Relaxed point defects in TiSnO3 (R-3)

Each is one defect in a periodic cell, named by the atoms that it adds and removes. Nearby atoms may have rearranged, and its site needn't be the most stable one. Unless it was free, the lattice is the bulk crystal's, which may come from another functional.

Ti in place of one Sn atom (O36Sn11Ti13, charge +2), loosely relaxed in r2SCAN+rVV10:
60
Lattice="5.0615 -8.7667 0 -2.5307 -7.3056 6.8472 -7.5922 -1.4611 -6.8472" pbc="T T T"
O -4.162 -10.129 -4.462
O -1.629 -8.877 -4.463
O -4.339 -7.308 -4.453
O -6.689 -5.749 -4.468
O -4.175 -4.486 -4.495
O -6.865 -2.922 -4.462
Ti -2.607 -4.421 -3.453
Ti -2.544 -10.245 -3.389
Ti -5.019 -8.762 -3.392
Ti -0.046 -8.787 -3.386
Ti -5.102 -5.863 -3.372
Ti -7.569 -4.376 -3.378
O -0.78 -4.264 -2.556
O -3.247 -2.925 -2.372
O -3.261 -11.697 -2.318
O -5.999 -10.133 -2.322
O -0.9 -10.118 -2.314
O -3.435 -8.871 -2.307
O 1.65 -8.881 -2.341
O -5.795 -7.315 -2.32
O -0.717 -7.28 -2.337
O -8.498 -5.75 -2.315
O -3.399 -5.732 -2.326
O -5.948 -4.478 -2.318
Sn -5.04 -11.664 -1.153
Sn 0.026 -11.678 -1.164
Sn -7.613 -7.335 -1.183
Sn 2.496 -7.259 -1.217
Sn -2.531 -7.326 -1.15
Sn -0.001 -2.906 -1.062
Sn -5.078 -14.642 1.229
Sn -7.627 -10.254 1.21
Sn 2.555 -10.228 1.237
Sn -5.045 -5.863 1.185
Sn 0.027 -5.825 1.201
O -1.79 -14.617 2.349
O 0.911 -13.062 2.342
O -1.642 -11.764 2.251
O -4.309 -10.226 2.261
O -6.713 -8.684 2.343
O -1.639 -8.688 2.265
O 0.897 -7.389 2.349
O -1.784 -5.831 2.35
O -4.185 -13.094 2.379
O 3.443 -11.796 2.383
O 0.78 -10.22 2.387
O -4.181 -7.38 2.377
Ti -2.534 -10.226 2.804
Ti -2.527 -13.22 3.373
Ti 0.072 -11.734 3.376
Ti -5.141 -8.735 3.4
Ti 0.063 -8.712 3.409
Ti -2.53 -7.234 3.385
Ti 2.572 -13.122 3.459
O -0.969 -10.233 4.291
O -3.315 -8.876 4.291
O 1.8 -14.643 4.499
O -0.913 -13.022 4.463
O 1.605 -11.78 4.519
O -0.92 -7.416 4.483

Sn in place of one O atom (O35Sn13Ti12, charge +2), loosely relaxed in r2SCAN+rVV10:
60
Lattice="5.0615 -8.7667 0 -2.5307 -7.3056 6.8472 -7.5922 -1.4611 -6.8472" pbc="T T T"
O -4.187 -10.072 -4.49
O -1.672 -8.807 -4.477
O -4.379 -7.248 -4.473
O -6.746 -5.71 -4.468
O -4.244 -4.42 -4.486
O -6.93 -2.884 -4.488
Ti -2.61 -4.377 -3.467
Ti -2.562 -10.176 -3.416
Ti -5.07 -8.708 -3.413
Ti -0.072 -8.67 -3.395
Ti -5.137 -5.804 -3.383
Ti -7.638 -4.338 -3.383
O -6.015 -10.094 -2.366
O -0.912 -10.082 -2.363
O 1.626 -8.877 -2.42
O -0.936 -4.383 -2.441
O -3.263 -2.862 -2.402
O -3.307 -11.647 -2.346
O -3.469 -8.812 -2.329
O -5.853 -7.274 -2.338
O -0.747 -7.236 -2.343
O -8.555 -5.729 -2.337
O -3.465 -5.689 -2.346
O -6.011 -4.428 -2.323
Sn 2.502 -7.352 -1.275
Sn -5.096 -11.636 -1.222
Sn 0.005 -11.623 -1.221
Sn -7.666 -7.311 -1.207
Sn -2.571 -7.237 -1.198
Sn -2.595 -10.181 1.116
Sn -5.134 -14.602 1.191
Sn -7.725 -10.228 1.185
Sn 2.606 -10.186 1.192
Sn -5.126 -5.859 1.168
Sn -0.014 -5.804 1.214
O -1.668 -11.778 2.228
O -6.784 -8.625 2.229
O 0.874 -13.069 2.29
O -4.209 -13.042 2.328
O -4.356 -10.193 2.296
O 0.738 -10.164 2.253
O -1.681 -8.686 2.332
O -4.178 -7.434 2.323
O 0.858 -7.351 2.338
O -1.814 -5.79 2.296
O -1.789 -14.544 2.397
O 3.384 -11.767 2.37
Ti -0.01 -11.65 3.144
Ti -5.237 -8.766 3.223
Ti -2.509 -7.211 3.251
Ti -2.601 -13.064 3.38
Ti -0.002 -8.706 3.391
Ti 2.488 -13.077 3.471
O 1.744 -14.652 4.428
O 1.548 -11.74 4.431
O -0.759 -10.235 4.398
O -0.931 -12.887 4.546
O -0.984 -7.405 4.457
Sn -2.896 -9.775 5.194
Sn -0.675 -11.421 6.258

Sn in place of one O atom (O35Sn13Ti12, charge +4), loosely relaxed in r2SCAN+rVV10:
60
Lattice="5.0615 -8.7667 0 -2.5307 -7.3056 6.8472 -7.5922 -1.4611 -6.8472" pbc="T T T"
Sn -5.25 -3.08 -5.698
O -1.656 -8.833 -4.453
O -6.944 -2.897 -4.453
O -4.185 -10.064 -4.45
O -4.383 -7.249 -4.409
O -6.676 -5.681 -4.413
O -4.184 -4.364 -4.374
Ti -2.563 -10.199 -3.368
Ti -0.072 -8.734 -3.393
Ti -2.507 -4.402 -3.428
Ti -5.083 -8.696 -3.265
Ti -5.06 -5.793 -3.339
Ti -7.576 -4.335 -3.306
O 1.733 -8.943 -2.481
O -0.865 -10.128 -2.359
O -0.668 -7.286 -2.377
O -0.881 -4.54 -2.422
O -3.301 -11.648 -2.297
O -5.995 -10.088 -2.262
O -3.421 -8.812 -2.288
O -5.813 -7.249 -2.256
O -8.526 -5.731 -2.308
O -3.399 -5.672 -2.309
O -5.974 -4.409 -2.256
O -3.041 -2.766 -2.296
Sn 2.468 -7.246 -1.323
Sn 0.034 -11.623 -1.169
Sn -2.474 -7.239 -1.173
Sn -1.505 -1.703 -1.241
Sn -5.098 -11.659 -1.131
Sn -7.647 -7.267 -1.123
Sn 0.567 -3.904 -1.088
Sn -2.485 -10.167 1.147
Sn -5.046 -5.773 1.106
Sn -5.188 -14.675 1.205
Sn 0.173 -5.835 1.322
Sn 2.558 -10.17 1.444
O -6.822 -8.689 2.133
O -1.608 -11.801 2.246
O -4.128 -7.418 2.239
O -4.204 -13.059 2.293
O 0.904 -13.046 2.346
O -4.284 -10.211 2.308
O 0.731 -10.151 2.306
O -1.725 -5.784 2.273
O -1.723 -14.617 2.352
O 3.423 -11.757 2.383
O 0.889 -7.395 2.449
O -1.702 -8.709 2.474
Ti -5.239 -8.731 2.952
Ti -2.559 -13.165 3.22
Ti -2.453 -7.127 3.233
Ti 0.023 -11.649 3.258
Ti 2.522 -13.041 3.507
Ti -0.051 -8.702 3.563
O 1.741 -14.636 4.392
O 1.607 -11.753 4.481
O -0.636 -10.26 4.496
O -0.994 -7.35 4.515
O -0.986 -12.857 4.577

Sn in place of one O atom (O35Sn13Ti12, charge +3, atomic moments summing to 0.6 μB), loosely relaxed in r2SCAN+rVV10:
60
Lattice="5.0615 -8.7667 0 -2.5307 -7.3056 6.8472 -7.5922 -1.4611 -6.8472" pbc="T T T"
O -4.207 -10.062 -4.487
O -1.686 -8.799 -4.494
O -4.396 -7.241 -4.489
O -6.749 -5.676 -4.472
O -4.224 -4.426 -4.491
O -6.963 -2.882 -4.498
Ti -2.576 -10.167 -3.439
Ti -5.081 -8.684 -3.416
Ti -0.097 -8.675 -3.408
Ti -5.134 -5.79 -3.387
Ti -2.607 -4.373 -3.436
Ti -7.637 -4.334 -3.372
O 1.616 -8.913 -2.45
O -6.023 -10.078 -2.355
O -0.918 -10.083 -2.389
O -0.924 -4.416 -2.394
O -3.256 -2.847 -2.419
O -3.293 -11.625 -2.328
O -3.483 -8.806 -2.337
O -5.862 -7.258 -2.344
O -0.748 -7.252 -2.345
O -8.566 -5.715 -2.318
O -3.468 -5.687 -2.339
O -6.011 -4.414 -2.33
Sn 2.48 -7.434 -1.291
Sn 0.004 -11.604 -1.231
Sn -5.024 -11.535 -1.2
Sn -7.667 -7.311 -1.198
Sn -2.581 -7.243 -1.192
Sn -2.6 -10.162 1.117
Sn -5.129 -14.584 1.189
Sn -7.766 -10.275 1.165
Sn 2.582 -10.172 1.202
Sn -5.127 -5.852 1.157
Sn 0.016 -5.76 1.188
O -1.687 -11.772 2.229
O -6.809 -8.642 2.174
O -4.206 -13.04 2.342
O 0.885 -13.046 2.288
O -4.327 -10.196 2.324
O 0.711 -10.152 2.275
O -4.179 -7.433 2.325
O -1.806 -5.749 2.302
O -1.8 -14.55 2.383
O 3.341 -11.734 2.425
O -1.72 -8.716 2.401
O 0.819 -7.344 2.352
Ti -0.039 -11.652 3.093
Ti -5.282 -8.772 3.15
Ti -2.498 -7.154 3.225
Ti -2.606 -13.088 3.382
Ti -0.01 -8.685 3.415
Ti 2.478 -13.049 3.514
O 1.73 -14.657 4.429
O -0.898 -12.945 4.506
O 1.486 -11.737 4.532
O -0.774 -10.27 4.469
O -1.013 -7.402 4.467
Sn -2.832 -9.863 5.222
Sn -0.272 -11.594 6.106

Sn in place of one O atom (O35Sn13Ti12, charge +1, atomic moments summing to 0.7 μB), loosely relaxed in r2SCAN+rVV10:
60
Lattice="5.0615 -8.7667 0 -2.5307 -7.3056 6.8472 -7.5922 -1.4611 -6.8472" pbc="T T T"
O -4.195 -10.087 -4.504
O -1.684 -8.808 -4.487
O -4.366 -7.255 -4.488
O -6.745 -5.731 -4.502
O -4.248 -4.41 -4.5
O -6.927 -2.889 -4.527
Ti -2.597 -4.374 -3.481
Ti -2.55 -10.173 -3.444
Ti -5.068 -8.715 -3.422
Ti -0.034 -8.692 -3.409
Ti -5.128 -5.804 -3.417
Ti -7.636 -4.336 -3.419
O -3.305 -11.659 -2.375
O -6.014 -10.097 -2.365
O -0.913 -10.101 -2.377
O 1.63 -8.852 -2.363
O -5.85 -7.278 -2.357
O -8.548 -5.727 -2.358
O -3.473 -5.69 -2.362
O -6.017 -4.437 -2.35
O -0.951 -4.391 -2.418
O -3.282 -2.869 -2.389
O -3.471 -8.821 -2.345
O -0.756 -7.236 -2.346
Sn -5.086 -11.627 -1.222
Sn -0.016 -11.641 -1.231
Sn -7.65 -7.298 -1.215
Sn 2.493 -7.3 -1.234
Sn -2.572 -7.237 -1.217
Sn -7.706 -10.207 1.145
Sn -2.609 -10.171 1.139
Sn -5.113 -14.596 1.184
Sn 2.577 -10.189 1.184
Sn -5.12 -5.869 1.183
Sn -0.03 -5.841 1.177
O -1.687 -11.759 2.244
O -6.772 -8.616 2.249
O 0.866 -13.071 2.294
O -4.211 -13.034 2.317
O 3.379 -11.774 2.343
O -4.364 -10.184 2.315
O 0.725 -10.167 2.255
O 0.858 -7.366 2.33
O -1.833 -5.793 2.307
O -1.8 -14.55 2.381
O -1.694 -8.679 2.355
O -4.179 -7.425 2.36
Ti -0.031 -11.66 3.171
Ti -5.244 -8.749 3.283
Ti -2.511 -7.193 3.285
Ti -2.594 -13.076 3.415
Ti -0.005 -8.713 3.388
Ti 2.486 -13.071 3.47
O 1.554 -11.727 4.429
O -0.767 -10.237 4.41
O 1.744 -14.635 4.462
O -0.927 -12.908 4.509
O -0.97 -7.395 4.468
Sn -2.855 -9.808 5.22
Sn -0.621 -11.375 6.354
